Relaxed point defects in Ag2CdSnTe3S (Cm)

Each is one defect in a periodic cell, named by the atoms that it adds and removes. Nearby atoms may have rearranged, and its site needn't be the most stable one. Unless it was free, the lattice is the bulk crystal's, which may come from another functional.

Ge in place of one Cd atom (Ag12Cd5GeS6Sn6Te18, charge +2), loosely relaxed in r2SCAN+rVV10:
48
Lattice="4.2886 8.9203 -6.316 4.4285 8.9203 6.3143 8.7171 -8.9203 -0.0017" pbc="T T T"
S 8.634 4.47 -4.831
S 4.478 8.903 -4.685
Sn 6.614 4.436 -3.441
Cd 10.835 4.455 -3.449
Sn 11.023 -0.01 -3.258
Ge 6.429 8.917 -3.349
Te 6.511 6.768 -1.773
Te 6.482 11.066 -1.768
Te 6.517 -2.209 -1.678
Te 10.877 -2.246 -1.664
Te 2.157 2.211 -1.702
Te 10.871 2.24 -1.681
Te 6.531 2.293 -1.671
Te 15.238 6.609 -1.654
Te 10.858 6.678 -1.683
Te 10.864 11.157 -1.676
Ag 8.737 -6.992 0.042
Ag 4.312 -2.436 -0.004
Ag 8.673 -1.975 0.002
Ag 8.69 1.979 0.021
Ag 4.306 2.41 -0.01
Ag 13.02 2.443 0.022
Ag 13.014 6.443 0.008
Ag 4.344 6.482 0.001
Ag 8.663 6.937 -0.014
Ag 8.642 10.887 -0.046
Ag 13.04 11.382 -0.005
Ag 8.725 15.915 -0.013
Te 8.883 -4.467 1.238
Te 8.813 13.393 1.206
Te 8.885 4.466 1.264
Te 4.502 8.919 1.303
Te 13.311 8.912 1.267
Te 4.329 -0.003 1.379
S 8.671 -0.002 1.532
S 4.405 4.447 1.457
S 13.056 4.453 1.51
S 8.727 8.928 1.498
Cd 10.882 -0.019 2.947
Cd 15.233 4.449 2.892
Sn 2.404 4.481 2.887
Cd 6.569 4.47 2.891
Cd 10.931 8.948 2.886
Sn 6.728 -0.001 3.047
Sn 11.081 4.46 3
Sn 6.743 8.924 2.965
Te 6.595 6.712 4.607
Te 10.969 2.241 4.674

Ge in place of one Cd atom (Ag12Cd5GeS6Sn6Te18), relaxed in r2SCAN+rVV10:
48
Lattice="4.2886 8.9203 -6.316 4.4285 8.9203 6.3143 8.7171 -8.9203 -0.0017" pbc="T T T"
S 8.657 4.437 -4.791
S 12.823 -0.03 -4.736
Ge 6.454 8.932 -3.667
Cd 10.845 4.453 -3.409
Sn 10.837 -0.023 -3.317
Sn 6.666 4.481 -3.338
Te 6.53 6.821 -1.789
Te 6.546 11.025 -1.752
Te 10.859 -2.255 -1.683
Te 10.855 2.21 -1.685
Te 10.882 6.71 -1.707
Te 10.869 11.122 -1.721
Te 6.498 -2.264 -1.637
Te 2.131 2.188 -1.632
Te 6.501 2.322 -1.599
Te 15.217 6.586 -1.643
Ag 8.642 -6.993 0.038
Ag 4.27 -2.507 0.018
Ag 8.682 -2.011 0.023
Ag 13.056 2.404 -0.035
Ag 12.996 6.411 0.039
Ag 4.353 6.472 -0.035
Ag 8.676 6.995 -0.038
Ag 8.692 10.837 -0.007
Ag 13.016 11.389 -0.017
Ag 8.7 2.028 0.058
Ag 4.27 2.458 0.071
Ag 8.642 15.829 0.082
Te 4.777 -0.025 1.217
Te 8.884 -4.494 1.277
Te 8.873 4.524 1.284
Te 4.56 8.901 1.307
Te 13.087 8.91 1.272
Te 8.87 13.321 1.284
S 8.889 -0.006 1.508
S 13.083 4.396 1.505
S 4.361 4.488 1.517
S 8.729 8.908 1.575
Cd 15.254 4.412 2.916
Cd 6.55 4.474 2.918
Cd 10.997 -0.061 2.979
Sn 6.898 -0.007 2.951
Sn 2.373 4.409 2.973
Sn 11.1 4.464 2.982
Sn 6.743 8.904 3.023
Cd 10.875 8.958 3.025
Te 10.935 2.24 4.632
Te 6.536 6.704 4.682

Ge in place of one Cd atom (Ag12Cd5GeS6Sn6Te18, charge +1, atomic moments summing to 0.7 μB), relaxed in r2SCAN+rVV10:
48
Lattice="4.2886 8.9203 -6.316 4.4285 8.9203 6.3143 8.7171 -8.9203 -0.0017" pbc="T T T"
S 8.645 4.45 -4.807
S 4.303 8.892 -4.715
Sn 6.639 4.443 -3.384
Cd 10.843 4.446 -3.429
Ge 6.435 8.915 -3.448
Sn 10.954 -0.019 -3.289
Te 6.512 6.752 -1.753
Te 10.871 -2.252 -1.673
Te 6.512 -2.24 -1.659
Te 2.147 2.195 -1.666
Te 10.869 2.219 -1.68
Te 10.873 6.687 -1.695
Te 6.509 11.073 -1.729
Te 10.867 11.136 -1.695
Te 6.521 2.289 -1.64
Te 15.224 6.606 -1.65
Ag 8.686 -6.996 0.034
Ag 4.301 -2.479 -0.001
Ag 8.681 -2.002 0.014
Ag 8.698 2.003 0.04
Ag 4.298 2.432 0.026
Ag 13.035 2.421 0.008
Ag 13.004 6.424 0.028
Ag 4.337 6.474 -0.005
Ag 8.673 6.96 -0.032
Ag 8.673 10.84 -0.025
Ag 13.025 11.38 -0.004
Ag 8.676 15.854 0.04
Te 8.844 13.34 1.249
Te 8.889 -4.485 1.26
Te 4.532 -0.019 1.317
Te 8.881 4.49 1.276
Te 4.528 8.906 1.311
Te 13.215 8.908 1.272
S 8.764 -0.008 1.518
S 13.068 4.426 1.516
S 4.384 4.459 1.492
S 8.73 8.904 1.54
Sn 2.391 4.448 2.937
Cd 15.244 4.425 2.909
Cd 6.562 4.47 2.908
Cd 10.912 8.943 2.947
Sn 6.799 -0.009 3.001
Cd 10.927 -0.037 2.958
Sn 11.086 4.457 2.994
Sn 6.744 8.908 2.998
Te 6.563 6.701 4.649
Te 10.948 2.239 4.655
